Relaxed structures from a DFT study of an adlayer of atomic Br on Si-terminated Mo3Si(110)

They can include metastable forms and reference structures, such as a clean host or a free molecule. Learned potentials proposed many of the starting structures, and made any amorphous part.

A slab (Br6Mo48Si24), relaxed in rev-vdW-DF2 with the first 32 atoms held:
78
Lattice="11.9807 0 0 -3.9936 11.2955 0 0 0 22.5" pbc="T T F"
Si 5.99 0 6
Si 9.984 1.412 6
Si 1.997 2.824 6
Si 5.99 4.236 6
Si -1.997 5.648 6
Si 1.997 7.06 6
Si 5.99 8.472 6
Si -1.997 9.884 6
Mo 0.499 0.706 6.865
Mo 3.494 0.706 6.865
Mo -0.499 3.53 6.865
Mo 8.486 3.53 6.865
Mo 4.493 6.354 6.865
Mo 7.488 6.354 6.865
Mo 0.499 9.178 6.865
Mo 3.494 9.178 6.865
Mo 7.987 0.706 7.729
Mo 5.99 2.118 7.729
Mo 3.994 3.53 7.729
Mo 1.997 4.942 7.729
Mo 0 6.354 7.729
Mo -1.997 7.766 7.729
Mo 7.987 9.178 7.729
Mo 5.99 10.589 7.729
Mo 1.498 2.118 8.594
Mo 10.483 2.118 8.594
Mo 6.489 4.942 8.594
Mo 9.485 4.942 8.594
Mo 2.496 7.766 8.594
Mo 5.491 7.766 8.594
Mo -1.498 10.589 8.594
Mo 1.498 10.589 8.594
Si -0.001 0.011 9.434
Si 3.99 1.418 9.446
Si 7.977 2.826 9.435
Si 0 4.231 9.444
Si 3.991 5.648 9.448
Si 7.981 7.054 9.431
Si 0.002 8.466 9.438
Si 3.985 9.891 9.435
Mo 9.411 0.633 10.321
Mo 6.544 0.793 10.339
Mo 5.425 3.457 10.332
Mo 2.542 3.612 10.333
Mo 1.441 6.269 10.33
Mo -1.42 6.424 10.317
Mo -2.55 9.092 10.309
Mo 6.53 9.28 10.315
Mo 1.98 0.681 11.139
Mo 9.977 3.52 11.121
Mo 7.992 4.949 11.131
Mo 4.003 7.788 11.122
Mo 1.998 9.188 11.127
Mo -0.007 10.586 11.123
Mo -0.015 2.093 11.157
Mo 6 6.371 11.151
Mo 8.425 7.684 12.047
Mo 4.381 1.948 12.112
Mo 7.619 2.291 12.101
Mo 0.388 4.754 12.116
Mo 3.618 5.098 12.111
Mo -0.38 7.905 12.101
Mo 4.411 10.449 12.133
Mo 7.532 10.643 12.126
Si 5.967 0.051 12.701
Si 9.934 1.323 12.694
Si 1.997 2.871 12.708
Si 5.929 4.217 12.706
Si -2.001 5.713 12.697
Si 1.958 7.057 12.692
Si 6.042 8.539 12.694
Si -2.058 9.841 12.72
Br 3.272 2.082 14.636
Br 7.119 3.289 14.628
Br -0.695 4.905 14.618
Br 3.1 6.114 14.623
Br -0.808 8.982 14.632
Br 3.203 10.571 14.639

A slab (Br8Mo48Si24), relaxed in rev-vdW-DF2 with the first 32 atoms held:
80
Lattice="11.9807 0 0 -3.9936 11.2955 0 0 0 22.5" pbc="T T F"
Si 5.99 0 6
Si 9.984 1.412 6
Si 1.997 2.824 6
Si 5.99 4.236 6
Si -1.997 5.648 6
Si 1.997 7.06 6
Si 5.99 8.472 6
Si -1.997 9.884 6
Mo 0.499 0.706 6.865
Mo 3.494 0.706 6.865
Mo -0.499 3.53 6.865
Mo 8.486 3.53 6.865
Mo 4.493 6.354 6.865
Mo 7.488 6.354 6.865
Mo 0.499 9.178 6.865
Mo 3.494 9.178 6.865
Mo 7.987 0.706 7.729
Mo 5.99 2.118 7.729
Mo 3.994 3.53 7.729
Mo 1.997 4.942 7.729
Mo 0 6.354 7.729
Mo -1.997 7.766 7.729
Mo 7.987 9.178 7.729
Mo 5.99 10.589 7.729
Mo 1.498 2.118 8.594
Mo 10.483 2.118 8.594
Mo 6.489 4.942 8.594
Mo 9.485 4.942 8.594
Mo 2.496 7.766 8.594
Mo 5.491 7.766 8.594
Mo -1.498 10.589 8.594
Mo 1.498 10.589 8.594
Si 11.974 0 9.437
Si 3.992 1.418 9.437
Si 7.98 2.823 9.437
Si -0.002 4.243 9.437
Si 3.987 5.647 9.437
Si 7.986 7.066 9.437
Si -0.007 8.471 9.437
Si 3.992 9.89 9.437
Mo 9.418 0.628 10.327
Mo 6.541 0.795 10.327
Mo 5.424 3.452 10.327
Mo 2.547 3.619 10.327
Mo 1.431 6.275 10.327
Mo -1.446 6.443 10.327
Mo -2.562 9.1 10.327
Mo 6.541 9.267 10.327
Mo 1.993 0.707 11.123
Mo -0.002 2.121 11.122
Mo 9.98 3.531 11.122
Mo 7.985 4.945 11.122
Mo 5.987 6.354 11.122
Mo 3.992 7.769 11.122
Mo 1.993 9.178 11.123
Mo -0.002 10.593 11.123
Mo 4.387 1.948 12.111
Mo 7.613 2.275 12.111
Mo 0.394 4.772 12.111
Mo 3.619 5.098 12.11
Mo 8.38 7.596 12.11
Mo -0.374 7.922 12.111
Mo 4.387 10.42 12.11
Mo 7.613 10.746 12.111
Si 5.987 0.054 12.698
Si 9.932 1.397 12.697
Si 1.994 2.878 12.698
Si 5.938 4.221 12.697
Si -1.999 5.702 12.698
Si 1.945 7.045 12.697
Si 5.987 8.526 12.698
Si -2.049 9.868 12.697
Br 11.091 0.471 14.628
Br 3.253 2.092 14.629
Br 7.098 3.295 14.628
Br -0.741 4.917 14.628
Br 3.104 6.118 14.628
Br 7.247 7.74 14.628
Br -0.888 8.943 14.628
Br 3.253 10.565 14.628

A slab (Br8Mo48Si24), relaxed in rev-vdW-DF2 with the first 32 atoms held:
80
Lattice="11.9807 0 0 -3.9936 11.2955 0 0 0 22.5" pbc="T T F"
Si 5.99 0 6
Si 9.984 1.412 6
Si 1.997 2.824 6
Si 5.99 4.236 6
Si -1.997 5.648 6
Si 1.997 7.06 6
Si 5.99 8.472 6
Si -1.997 9.884 6
Mo 0.499 0.706 6.865
Mo 3.494 0.706 6.865
Mo -0.499 3.53 6.865
Mo 8.486 3.53 6.865
Mo 4.493 6.354 6.865
Mo 7.488 6.354 6.865
Mo 0.499 9.178 6.865
Mo 3.494 9.178 6.865
Mo 7.987 0.706 7.729
Mo 5.99 2.118 7.729
Mo 3.994 3.53 7.729
Mo 1.997 4.942 7.729
Mo 0 6.354 7.729
Mo -1.997 7.766 7.729
Mo 7.987 9.178 7.729
Mo 5.99 10.589 7.729
Mo 1.498 2.118 8.594
Mo 10.483 2.118 8.594
Mo 6.489 4.942 8.594
Mo 9.485 4.942 8.594
Mo 2.496 7.766 8.594
Mo 5.491 7.766 8.594
Mo -1.498 10.589 8.594
Mo 1.498 10.589 8.594
Si 3.993 1.415 9.443
Si 7.98 2.83 9.435
Si 0.008 4.237 9.438
Si 3.996 5.643 9.433
Si 7.987 7.07 9.431
Si -0.007 8.476 9.445
Si 3.987 9.895 9.435
Si 7.987 11.288 9.434
Mo 9.418 0.627 10.322
Mo 6.537 0.804 10.333
Mo 2.576 3.603 10.335
Mo 1.424 6.281 10.326
Mo -1.436 6.436 10.319
Mo -2.551 9.104 10.33
Mo 6.546 9.264 10.325
Mo 5.413 3.433 10.355
Mo -0.009 2.111 11.084
Mo 9.993 3.539 11.131
Mo 7.997 4.957 11.102
Mo 5.991 6.356 11.115
Mo 3.996 7.771 11.111
Mo 1.992 9.167 11.117
Mo 0.001 10.593 11.139
Mo 2.002 0.709 11.155
Mo 7.654 2.29 12.097
Mo 0.358 4.822 12.096
Mo 3.649 5.11 12.108
Mo 8.381 7.599 12.09
Mo 4.398 10.415 12.097
Mo 7.619 10.746 12.117
Mo -0.381 7.899 12.153
Mo 4.324 1.91 12.271
Si 5.991 0.016 12.675
Si 9.96 1.388 12.69
Si 1.979 2.833 12.671
Si 5.971 4.236 12.689
Si -1.953 5.737 12.688
Si 1.946 7.045 12.702
Si 5.987 8.524 12.695
Si -2.052 9.85 12.711
Br 11.064 0.355 14.634
Br 7.247 3.385 14.565
Br 0.838 3.686 14.572
Br 3.246 6.246 14.584
Br 7.23 7.706 14.616
Br 3.212 10.614 14.607
Br -0.898 8.975 14.655
Br 4.136 1.764 14.812

A slab (Br8Mo48Si24), relaxed in rev-vdW-DF2 with the first 32 atoms held:
80
Lattice="11.9807 0 0 -3.9936 11.2955 0 0 0 22.5" pbc="T T F"
Si 5.99 0 6
Si 9.984 1.412 6
Si 1.997 2.824 6
Si 5.99 4.236 6
Si -1.997 5.648 6
Si 1.997 7.06 6
Si 5.99 8.472 6
Si -1.997 9.884 6
Mo 0.499 0.706 6.865
Mo 3.494 0.706 6.865
Mo -0.499 3.53 6.865
Mo 8.486 3.53 6.865
Mo 4.493 6.354 6.865
Mo 7.488 6.354 6.865
Mo 0.499 9.178 6.865
Mo 3.494 9.178 6.865
Mo 7.987 0.706 7.729
Mo 5.99 2.118 7.729
Mo 3.994 3.53 7.729
Mo 1.997 4.942 7.729
Mo 0 6.354 7.729
Mo -1.997 7.766 7.729
Mo 7.987 9.178 7.729
Mo 5.99 10.589 7.729
Mo 1.498 2.118 8.594
Mo 10.483 2.118 8.594
Mo 6.489 4.942 8.594
Mo 9.485 4.942 8.594
Mo 2.496 7.766 8.594
Mo 5.491 7.766 8.594
Mo -1.498 10.589 8.594
Mo 1.498 10.589 8.594
Si 11.969 0.002 9.435
Si 4 1.412 9.433
Si 7.984 2.824 9.442
Si -0.006 4.241 9.444
Si 3.995 5.64 9.438
Si 7.995 7.063 9.434
Si -0.009 8.469 9.431
Si 3.986 9.889 9.435
Mo 9.407 0.63 10.333
Mo 5.448 3.431 10.337
Mo 2.539 3.624 10.326
Mo 1.44 6.269 10.319
Mo -1.448 6.431 10.329
Mo -2.559 9.096 10.324
Mo 6.541 9.267 10.322
Mo 6.555 0.814 10.357
Mo 1.992 0.704 11.11
Mo 0.008 2.127 11.117
Mo 9.98 3.529 11.139
Mo 5.993 6.366 11.084
Mo 3.988 7.756 11.131
Mo 1.986 9.165 11.102
Mo -0.002 10.591 11.114
Mo 7.986 4.937 11.155
Mo 4.382 1.916 12.109
Mo 3.557 5.116 12.095
Mo 8.382 7.591 12.118
Mo -0.379 7.922 12.089
Mo 4.386 10.378 12.097
Mo 7.62 10.738 12.095
Mo 0.412 4.787 12.154
Mo 7.629 2.35 12.27
Si 5.982 0.018 12.691
Si 9.97 1.407 12.676
Si 1.992 2.877 12.703
Si 5.976 4.253 12.671
Si -1.984 5.712 12.713
Si 1.926 6.991 12.687
Si 6.005 8.503 12.691
Si -2.048 9.872 12.694
Br 11.032 0.494 14.608
Br 3.183 1.919 14.586
Br 4.789 5.039 14.57
Br 7.35 7.802 14.635
Br -0.86 8.975 14.615
Br 3.225 10.4 14.566
Br -0.771 4.915 14.656
Br 7.699 2.575 14.812

A slab (Br8Mo48Si24), relaxed in rev-vdW-DF2 with the first 32 atoms held:
80
Lattice="11.9807 0 0 -3.9936 11.2955 0 0 0 22.5" pbc="T T F"
Si 5.99 0 6
Si 9.984 1.412 6
Si 1.997 2.824 6
Si 5.99 4.236 6
Si -1.997 5.648 6
Si 1.997 7.06 6
Si 5.99 8.472 6
Si -1.997 9.884 6
Mo 0.499 0.706 6.865
Mo 3.494 0.706 6.865
Mo -0.499 3.53 6.865
Mo 8.486 3.53 6.865
Mo 4.493 6.354 6.865
Mo 7.488 6.354 6.865
Mo 0.499 9.178 6.865
Mo 3.494 9.178 6.865
Mo 7.987 0.706 7.729
Mo 5.99 2.118 7.729
Mo 3.994 3.53 7.729
Mo 1.997 4.942 7.729
Mo 0 6.354 7.729
Mo -1.997 7.766 7.729
Mo 7.987 9.178 7.729
Mo 5.99 10.589 7.729
Mo 1.498 2.118 8.594
Mo 10.483 2.118 8.594
Mo 6.489 4.942 8.594
Mo 9.485 4.942 8.594
Mo 2.496 7.766 8.594
Mo 5.491 7.766 8.594
Mo -1.498 10.589 8.594
Mo 1.498 10.589 8.594
Si 3.993 1.416 9.439
Si 7.987 2.82 9.438
Si 0 4.24 9.438
Si 3.994 5.644 9.438
Si 7.987 7.064 9.438
Si 0 8.468 9.438
Si 3.993 9.887 9.438
Si 7.987 11.292 9.438
Mo 9.415 0.63 10.33
Mo 6.56 0.783 10.329
Mo 5.421 3.453 10.33
Mo 2.566 3.606 10.329
Mo 1.428 6.277 10.329
Mo -1.428 6.43 10.329
Mo -2.566 9.101 10.329
Mo 6.559 9.254 10.329
Mo 1.997 0.706 11.146
Mo 0 2.118 11.091
Mo 9.984 3.531 11.146
Mo 7.987 4.942 11.092
Mo 5.99 6.354 11.145
Mo 3.994 7.766 11.092
Mo 1.997 9.178 11.145
Mo 0 10.59 11.092
Mo 4.339 1.978 12.128
Mo 7.64 2.26 12.127
Mo 0.346 4.803 12.127
Mo 3.647 5.084 12.127
Mo 8.332 7.625 12.127
Mo -0.346 7.908 12.127
Mo 4.339 10.448 12.128
Mo 7.641 10.731 12.127
Si 6.01 0.034 12.697
Si 9.964 1.38 12.697
Si 2.016 2.857 12.697
Si 5.97 4.204 12.697
Si -1.976 5.683 12.697
Si 1.976 7.027 12.697
Si 6.011 8.506 12.697
Si -2.018 9.85 12.697
Br 11.219 0.49 14.599
Br 4.755 0.922 14.601
Br 7.226 3.316 14.6
Br 0.761 3.745 14.599
Br 3.232 6.14 14.601
Br 8.746 6.57 14.6
Br -0.76 8.96 14.6
Br 4.753 9.394 14.6

A slab (Br12Mo48Si24), relaxed in rev-vdW-DF2 with the first 32 atoms held:
84
Lattice="11.9807 0 0 -3.9936 11.2955 0 0 0 22.5" pbc="T T F"
Si 5.99 0 6
Si 9.984 1.412 6
Si 1.997 2.824 6
Si 5.99 4.236 6
Si -1.997 5.648 6
Si 1.997 7.06 6
Si 5.99 8.472 6
Si -1.997 9.884 6
Mo 0.499 0.706 6.865
Mo 3.494 0.706 6.865
Mo -0.499 3.53 6.865
Mo 8.486 3.53 6.865
Mo 4.493 6.354 6.865
Mo 7.488 6.354 6.865
Mo 0.499 9.178 6.865
Mo 3.494 9.178 6.865
Mo 7.987 0.706 7.729
Mo 5.99 2.118 7.729
Mo 3.994 3.53 7.729
Mo 1.997 4.942 7.729
Mo 0 6.354 7.729
Mo -1.997 7.766 7.729
Mo 7.987 9.178 7.729
Mo 5.99 10.589 7.729
Mo 1.498 2.118 8.594
Mo 10.483 2.118 8.594
Mo 6.489 4.942 8.594
Mo 9.485 4.942 8.594
Mo 2.496 7.766 8.594
Mo 5.491 7.766 8.594
Mo -1.498 10.589 8.594
Mo 1.498 10.589 8.594
Si 3.99 1.419 9.402
Si 7.99 2.815 9.402
Si 0.02 4.249 9.441
Si 3.973 5.635 9.441
Si 7.984 7.069 9.402
Si 0.003 8.463 9.402
Si 4.014 9.895 9.441
Si 7.966 11.283 9.441
Mo 6.58 0.777 10.316
Mo 5.4 3.458 10.316
Mo -1.407 6.425 10.316
Mo -2.587 9.106 10.316
Mo 9.45 0.635 10.393
Mo 2.53 3.6 10.393
Mo 1.463 6.282 10.394
Mo 6.524 9.249 10.394
Mo 7.987 4.941 11.03
Mo 0 10.589 11.032
Mo 1.986 0.704 11.11
Mo -0.001 2.117 11.147
Mo 9.994 3.531 11.11
Mo 5.98 6.352 11.11
Mo 3.994 7.766 11.147
Mo 2.007 9.179 11.11
Mo 4.343 1.93 12.002
Mo 7.636 2.305 12.002
Mo 8.338 7.58 12.002
Mo -0.351 7.951 12.002
Mo 0.37 4.776 12.194
Mo 3.622 5.104 12.194
Mo 4.364 10.425 12.193
Mo 7.616 10.753 12.194
Si 6.001 4.263 12.635
Si 9.974 5.621 12.635
Si -1.987 9.911 12.636
Si 1.987 11.267 12.634
Si 10.017 1.51 12.842
Si 1.962 2.726 12.842
Si 2.034 7.158 12.842
Si 5.955 8.372 12.842
Br 4.853 0.85 14.474
Br 7.128 3.383 14.474
Br 8.844 6.498 14.473
Br -0.86 9.029 14.474
Br 3.806 4.86 14.686
Br 0.187 5.023 14.684
Br 7.799 10.509 14.685
Br 4.181 10.669 14.685
Br 1.81 2.069 15.024
Br 10.173 2.164 15.025
Br 5.803 7.718 15.025
Br 2.183 7.813 15.025

A slab (Br12Mo48Si24), relaxed in rev-vdW-DF2 with the first 32 atoms held:
84
Lattice="11.9807 0 0 -3.9936 11.2955 0 0 0 22.5" pbc="T T F"
Si 5.99 0 6
Si 9.984 1.412 6
Si 1.997 2.824 6
Si 5.99 4.236 6
Si -1.997 5.648 6
Si 1.997 7.06 6
Si 5.99 8.472 6
Si -1.997 9.884 6
Mo 0.499 0.706 6.865
Mo 3.494 0.706 6.865
Mo -0.499 3.53 6.865
Mo 8.486 3.53 6.865
Mo 4.493 6.354 6.865
Mo 7.488 6.354 6.865
Mo 0.499 9.178 6.865
Mo 3.494 9.178 6.865
Mo 7.987 0.706 7.729
Mo 5.99 2.118 7.729
Mo 3.994 3.53 7.729
Mo 1.997 4.942 7.729
Mo 0 6.354 7.729
Mo -1.997 7.766 7.729
Mo 7.987 9.178 7.729
Mo 5.99 10.589 7.729
Mo 1.498 2.118 8.594
Mo 10.483 2.118 8.594
Mo 6.489 4.942 8.594
Mo 9.485 4.942 8.594
Mo 2.496 7.766 8.594
Mo 5.491 7.766 8.594
Mo -1.498 10.589 8.594
Mo 1.498 10.589 8.594
Si 4.005 1.41 9.407
Si 7.979 2.794 9.426
Si 0.008 4.261 9.441
Si 3.996 5.659 9.419
Si 8.004 7.058 9.408
Si 0.006 8.468 9.422
Si 3.993 9.908 9.444
Si 7.969 11.283 9.424
Mo 5.441 3.43 10.322
Mo 2.523 3.639 10.301
Mo -1.407 6.423 10.339
Mo -2.548 9.075 10.321
Mo 6.519 9.251 10.341
Mo 9.432 0.644 10.395
Mo 6.541 0.772 10.41
Mo 1.451 6.301 10.385
Mo 1.991 0.711 11.041
Mo 0.007 2.13 11.113
Mo 9.986 3.515 11.132
Mo 7.978 4.924 11.066
Mo 5.998 6.377 11.071
Mo 4.016 7.795 11.136
Mo 2.001 9.173 11.147
Mo -0.007 10.582 11.106
Mo 4.344 1.927 12.01
Mo 3.584 5.118 12.007
Mo 8.344 7.563 12.008
Mo 7.582 10.733 12.028
Mo -0.364 7.966 12.148
Mo 7.619 2.357 12.164
Mo 0.395 4.781 12.232
Mo 4.375 10.422 12.184
Si 1.968 2.84 12.646
Si 5.998 4.272 12.639
Si -1.989 9.91 12.639
Si -1.974 5.589 12.655
Si 10.087 1.467 12.829
Si 2.085 7.109 12.843
Si 6.028 8.425 12.827
Si 1.872 11.225 12.826
Br 3.052 2.027 14.512
Br 4.727 4.956 14.467
Br 8.72 6.195 14.467
Br -3.236 10.504 14.521
Br -0.585 8.137 14.628
Br 4.428 10.624 14.625
Br 7.384 2.599 14.671
Br 0.411 4.783 14.744
Br 10.655 1.866 15.008
Br 2.616 7.488 15.027
Br 1.281 10.988 15.027
Br 6.16 8.028 15.111

A slab (Br12Mo48Si24), relaxed in rev-vdW-DF2 with the first 32 atoms held:
84
Lattice="11.9807 0 0 -3.9936 11.2955 0 0 0 22.5" pbc="T T F"
Si 5.99 0 6
Si 9.984 1.412 6
Si 1.997 2.824 6
Si 5.99 4.236 6
Si -1.997 5.648 6
Si 1.997 7.06 6
Si 5.99 8.472 6
Si -1.997 9.884 6
Mo 0.499 0.706 6.865
Mo 3.494 0.706 6.865
Mo -0.499 3.53 6.865
Mo 8.486 3.53 6.865
Mo 4.493 6.354 6.865
Mo 7.488 6.354 6.865
Mo 0.499 9.178 6.865
Mo 3.494 9.178 6.865
Mo 7.987 0.706 7.729
Mo 5.99 2.118 7.729
Mo 3.994 3.53 7.729
Mo 1.997 4.942 7.729
Mo 0 6.354 7.729
Mo -1.997 7.766 7.729
Mo 7.987 9.178 7.729
Mo 5.99 10.589 7.729
Mo 1.498 2.118 8.594
Mo 10.483 2.118 8.594
Mo 6.489 4.942 8.594
Mo 9.485 4.942 8.594
Mo 2.496 7.766 8.594
Mo 5.491 7.766 8.594
Mo -1.498 10.589 8.594
Mo 1.498 10.589 8.594
Si 11.96 0.007 9.446
Si 4.003 1.415 9.445
Si 8.001 2.805 9.404
Si 0.011 4.257 9.415
Si 3.973 5.654 9.446
Si 7.997 7.063 9.445
Si 0.014 8.453 9.404
Si 4.004 9.905 9.415
Mo 6.55 0.793 10.342
Mo 5.441 3.49 10.321
Mo 2.537 3.578 10.338
Mo -1.437 6.44 10.342
Mo -2.546 9.138 10.321
Mo 6.531 9.226 10.338
Mo 9.436 0.624 10.411
Mo 1.449 6.271 10.411
Mo 1.994 0.701 11.144
Mo 0.033 2.14 11.129
Mo 9.995 3.547 11.08
Mo 7.955 4.931 11.09
Mo 5.987 6.349 11.144
Mo 4.027 7.788 11.129
Mo 2.008 9.194 11.08
Mo -0.032 10.579 11.09
Mo 4.41 2.048 12.04
Mo 7.604 2.373 12.021
Mo 8.404 7.696 12.04
Mo -0.383 8.021 12.021
Mo 0.324 4.689 12.127
Mo 3.605 5.027 12.064
Mo 4.317 10.337 12.127
Mo 7.599 10.675 12.064
Si 9.945 5.618 12.649
Si 1.958 11.266 12.649
Si 10.044 1.484 12.736
Si 2.056 7.131 12.736
Si 2.049 2.789 12.854
Si 5.956 4.226 12.859
Si 6.043 8.436 12.854
Si -2.03 9.874 12.859
Br 11.205 0.277 14.51
Br 4.971 0.968 14.499
Br 8.604 2.486 14.464
Br 3.217 5.925 14.51
Br 8.965 6.616 14.499
Br 0.617 8.133 14.464
Br -0.139 4.722 14.617
Br 3.855 10.37 14.616
Br 2.077 2.426 15.123
Br 6.071 8.073 15.123
Br 6.094 4.434 15.156
Br -1.893 10.081 15.156

A slab (Br13Mo48Si24), relaxed in rev-vdW-DF2 with the first 32 atoms held:
85
Lattice="11.9807 0 0 -3.9936 11.2955 0 0 0 22.5" pbc="T T F"
Si 5.99 0 6
Si 9.984 1.412 6
Si 1.997 2.824 6
Si 5.99 4.236 6
Si -1.997 5.648 6
Si 1.997 7.06 6
Si 5.99 8.472 6
Si -1.997 9.884 6
Mo 0.499 0.706 6.865
Mo 3.494 0.706 6.865
Mo -0.499 3.53 6.865
Mo 8.486 3.53 6.865
Mo 4.493 6.354 6.865
Mo 7.488 6.354 6.865
Mo 0.499 9.178 6.865
Mo 3.494 9.178 6.865
Mo 7.987 0.706 7.729
Mo 5.99 2.118 7.729
Mo 3.994 3.53 7.729
Mo 1.997 4.942 7.729
Mo 0 6.354 7.729
Mo -1.997 7.766 7.729
Mo 7.987 9.178 7.729
Mo 5.99 10.589 7.729
Mo 1.498 2.118 8.594
Mo 10.483 2.118 8.594
Mo 6.489 4.942 8.594
Mo 9.485 4.942 8.594
Mo 2.496 7.766 8.594
Mo 5.491 7.766 8.594
Mo -1.498 10.589 8.594
Mo 1.498 10.589 8.594
Si 4.013 1.44 9.417
Si 7.976 2.858 9.438
Si 0.01 4.244 9.444
Si 4.029 5.648 9.437
Si -0.017 8.462 9.425
Si 3.998 9.896 9.444
Si 7.984 11.277 9.425
Si 7.989 7.062 9.466
Mo 9.432 0.663 10.315
Mo 6.527 0.795 10.304
Mo 2.568 3.595 10.304
Mo 1.474 6.29 10.315
Mo -1.445 6.404 10.325
Mo 6.52 9.245 10.325
Mo 5.455 3.478 10.427
Mo -2.541 9.114 10.389
Mo 1.977 0.709 11.069
Mo -0.026 2.12 11.077
Mo 2.007 9.154 11.077
Mo 0.01 10.572 11.069
Mo 9.983 3.53 11.155
Mo 8.046 4.966 11.159
Mo 5.993 6.417 11.159
Mo 3.994 7.765 11.155
Mo 7.615 2.232 12.048
Mo 0.453 4.836 12.045
Mo 3.559 5.1 12.048
Mo -0.338 7.842 12.032
Mo 4.407 10.511 12.045
Mo 7.506 10.768 12.031
Mo 4.253 1.78 12.187
Mo 8.437 7.695 12.216
Si 1.973 2.794 12.646
Si 1.976 11.263 12.647
Si -1.954 9.944 12.757
Si 9.946 1.383 12.852
Si 5.688 3.807 12.922
Si -1.779 5.677 12.865
Si 1.981 7.015 12.853
Si 5.945 8.688 12.864
Br 7.054 5.742 13.501
Br -0.331 9.171 14.369
Br -3.223 11.216 14.368
Br 0.939 3.633 14.534
Br 3.111 10.568 14.534
Br 7.194 2.744 14.593
Br 4.182 4.874 14.592
Br 4.009 1.434 14.704
Br 8.687 8.049 14.723
Br 9.99 5.093 15.082
Br 5.465 8.293 15.081
Br 10.092 1.473 15.169
Br 2.018 7.182 15.17

A slab (Br13Mo48Si24), relaxed in rev-vdW-DF2 with the first 32 atoms held:
85
Lattice="11.9807 0 0 -3.9936 11.2955 0 0 0 22.5" pbc="T T F"
Si 5.99 0 6
Si 9.984 1.412 6
Si 1.997 2.824 6
Si 5.99 4.236 6
Si -1.997 5.648 6
Si 1.997 7.06 6
Si 5.99 8.472 6
Si -1.997 9.884 6
Mo 0.499 0.706 6.865
Mo 3.494 0.706 6.865
Mo -0.499 3.53 6.865
Mo 8.486 3.53 6.865
Mo 4.493 6.354 6.865
Mo 7.488 6.354 6.865
Mo 0.499 9.178 6.865
Mo 3.494 9.178 6.865
Mo 7.987 0.706 7.729
Mo 5.99 2.118 7.729
Mo 3.994 3.53 7.729
Mo 1.997 4.942 7.729
Mo 0 6.354 7.729
Mo -1.997 7.766 7.729
Mo 7.987 9.178 7.729
Mo 5.99 10.589 7.729
Mo 1.498 2.118 8.594
Mo 10.483 2.118 8.594
Mo 6.489 4.942 8.594
Mo 9.485 4.942 8.594
Mo 2.496 7.766 8.594
Mo 5.491 7.766 8.594
Mo -1.498 10.589 8.594
Mo 1.498 10.589 8.594
Si 4.022 1.411 9.431
Si 7.993 2.807 9.407
Si -0.002 4.261 9.404
Si 0.01 8.451 9.406
Si 3.996 9.884 9.433
Si 7.959 11.28 9.45
Si 3.988 5.669 9.466
Si 7.982 7.07 9.47
Mo 5.446 3.475 10.319
Mo 2.542 3.574 10.307
Mo -1.45 6.436 10.334
Mo -2.531 9.149 10.316
Mo 9.42 0.622 10.39
Mo 6.578 0.782 10.358
Mo 1.429 6.264 10.384
Mo 6.504 9.212 10.413
Mo 2.026 0.729 11.119
Mo 0.043 2.142 11.074
Mo 9.986 3.535 11.077
Mo 7.949 4.933 11.111
Mo 3.962 7.78 11.143
Mo 1.99 9.18 11.102
Mo -0.021 10.588 11.082
Mo 5.994 6.315 11.168
Mo 4.423 2.041 12.05
Mo 3.54 4.946 12.037
Mo -0.413 8.012 12.035
Mo 7.657 2.389 12.107
Mo 0.322 4.659 12.103
Mo 8.468 7.714 12.075
Mo 7.618 10.754 12.068
Mo 4.39 10.389 12.152
Si 1.981 11.235 12.63
Si 10.011 1.529 12.686
Si 9.957 5.597 12.673
Si 1.921 7.085 12.719
Si 2.055 2.782 12.846
Si -1.977 9.949 12.837
Si 5.922 4.162 12.859
Br 5.152 7.42 13.424
Si 6.893 9.005 13.59
Br 11.273 0.813 14.476
Br 5.04 0.919 14.494
Br 2.804 5.746 14.51
Br 8.902 6.575 14.515
Br 0.438 8.107 14.516
Br 8.288 2.472 14.59
Br -0.38 4.545 14.585
Br 4.016 10.331 14.657
Br 2.168 2.497 15.145
Br 5.915 4.598 15.146
Br -1.88 10.268 15.11
Br 6.894 8.865 15.869
